Relaxed structures: P63/mmc Zr3Al3C5(0001) on P63mc ZnO(0001)B

4 cells of Zr3Al3C5(0001) on 4 of ZnO(0001)B, with [2-1-10] along [11-20]; the film is strained by −3.4% and −3.4% in the plane and +2.0% along its normal. The learned potential PET-MAD placed the film on the substrate, for up to three pairs of terminations. DFT then relaxed up to 6 Å on each side of the interface, with the rest of the substrate held and the rest of the film rigid, and the same atoms of each slab alone.

The interface (12 Al, 20 C, 36 O, 36 Zn and 12 Zr atoms), relaxed in r2SCAN+rVV10:
116
Lattice="6.4641 0 0 3.232 5.5981 0 0 0 50.4" pbc="T T F"
O 6.467 0.006 6.883
Zn 1.461 0.849 7.91
Zn 5.008 0.848 7.908
Zn 3.236 3.92 7.907
O 3.234 1.876 8.342
Zn 6.466 3.741 8.546
O 6.464 1.903 8.802
O 4.874 4.66 8.807
O 8.056 4.659 8.805
Zn 3.234 1.869 10.421
Zn 6.466 1.839 10.752
Zn 4.822 4.685 10.756
Zn 8.108 4.684 10.754
O 1.668 0.968 11.287
O 4.8 0.967 11.286
O 3.234 3.676 11.287
O 6.465 3.735 11.323
Zn 1.616 0.933 13.267
Zn 4.848 0.933 13.267
Zn 3.232 3.732 13.267
Zn 6.464 3.732 13.267
O 3.232 1.866 13.892
O 6.464 1.866 13.892
O 4.848 4.665 13.892
O 8.08 4.665 13.892
Zn 3.232 1.866 15.867
Zn 6.464 1.866 15.867
Zn 4.848 4.665 15.867
Zn 8.08 4.665 15.867
O 1.616 0.933 16.493
O 4.848 0.933 16.493
O 3.232 3.732 16.493
O 6.464 3.732 16.493
Zn 1.616 0.933 18.468
Zn 4.848 0.933 18.468
Zn 3.232 3.732 18.468
Zn 6.464 3.732 18.468
O 3.232 1.866 19.094
O 6.464 1.866 19.094
O 4.848 4.665 19.094
O 8.08 4.665 19.094
Zn 3.232 1.866 21.069
Zn 6.464 1.866 21.069
Zn 4.848 4.665 21.069
Zn 8.08 4.665 21.069
O 1.616 0.933 21.695
O 4.848 0.933 21.695
O 3.232 3.732 21.695
O 6.464 3.732 21.695
Zn 1.616 0.933 23.67
Zn 4.848 0.933 23.67
Zn 3.232 3.732 23.67
Zn 6.464 3.732 23.67
O 3.232 1.866 24.296
O 6.464 1.866 24.296
O 4.848 4.665 24.296
O 8.08 4.665 24.296
Zn 8.082 4.663 26.232
Zn 3.25 1.873 26.257
Zn 6.449 1.874 26.257
Zn 4.85 4.644 26.257
O 1.618 0.931 26.855
O 4.85 0.919 26.927
O 3.224 3.736 26.927
O 6.477 3.736 26.928
Zn 1.619 0.929 28.777
Zn 4.85 0.721 28.875
Zn 3.054 3.831 28.875
Zn 6.65 3.834 28.876
O 3.249 1.87 29.421
O 6.453 1.871 29.421
O 4.852 4.644 29.421
Al 3.229 1.858 31.223
Al 6.469 1.858 31.223
Al 4.849 4.664 31.223
Al 8.081 4.659 31.24
C 1.618 0.928 31.985
C 4.851 0.925 31.966
C 3.232 3.729 31.966
C 6.47 3.729 31.968
Zr 1.611 2.789 33.528
Zr 4.843 2.789 33.528
Zr 3.229 5.59 33.528
Zr 6.459 5.589 33.528
C 3.232 1.859 34.827
C 6.459 1.859 34.825
C 4.845 4.655 34.825
C 8.077 4.657 34.827
Zr 1.614 0.925 36.23
Zr 4.846 0.925 36.23
Zr 3.23 3.724 36.23
Zr 6.462 3.724 36.23
C 4.841 2.788 37.642
C 8.073 2.788 37.642
C 6.457 5.587 37.642
C 9.689 5.587 37.642
Zr 3.225 1.855 38.925
Zr 6.457 1.855 38.925
Zr 4.841 4.654 38.925
Zr 8.073 4.654 38.925
C 1.609 0.921 40.369
C 4.842 0.921 40.369
C 3.225 3.72 40.369
C 6.458 3.72 40.369
Al 1.61 2.786 41.275
Al 4.842 2.786 41.275
Al 3.226 5.585 41.275
Al 6.458 5.585 41.275
C 4.837 2.79 43.237
C 8.069 2.79 43.237
C 6.454 5.589 43.237
C 9.685 5.589 43.237
Al 1.605 0.924 43.499
Al 4.837 0.924 43.499
Al 3.221 3.723 43.499
Al 6.453 3.723 43.499

The strained slab of P63/mmc Zr3Al3C5(0001) alone (12 Al, 20 C and 12 Zr atoms), relaxed in r2SCAN+rVV10:
44
Lattice="6.4641 0 0 3.232 5.5981 0 0 0 25.6" pbc="T T F"
Al 3.228 1.856 6.665
Al 6.46 1.856 6.665
Al 4.844 4.655 6.665
Al 8.076 4.655 6.665
C 1.612 0.923 7.324
C 4.844 0.923 7.324
C 3.228 3.722 7.324
C 6.46 3.722 7.324
Zr 1.615 2.791 8.961
Zr 4.847 2.791 8.961
Zr 3.231 5.59 8.961
Zr 6.463 5.59 8.961
C 3.231 1.858 10.244
C 6.463 1.858 10.244
C 4.847 4.657 10.244
C 8.079 4.657 10.244
Zr 1.615 0.925 11.648
Zr 4.847 0.925 11.648
Zr 3.231 3.724 11.648
Zr 6.463 3.724 11.648
C 1.616 2.792 13.059
C 4.848 2.792 13.059
C 3.232 5.591 13.059
C 6.464 5.591 13.059
Zr 3.232 1.858 14.343
Zr 6.464 1.858 14.343
Zr 4.848 4.657 14.343
Zr 8.08 4.657 14.343
C 1.617 0.924 15.786
C 4.849 0.924 15.786
C 3.233 3.723 15.786
C 6.465 3.723 15.786
Al 1.617 2.79 16.692
Al 4.849 2.79 16.692
Al 3.233 5.589 16.692
Al 6.465 5.589 16.692
C 1.613 2.794 18.655
C 4.845 2.794 18.655
C 3.229 5.593 18.655
C 6.461 5.593 18.655
Al 1.612 0.927 18.917
Al 4.845 0.927 18.917
Al 3.228 3.726 18.917
Al 6.46 3.726 18.917
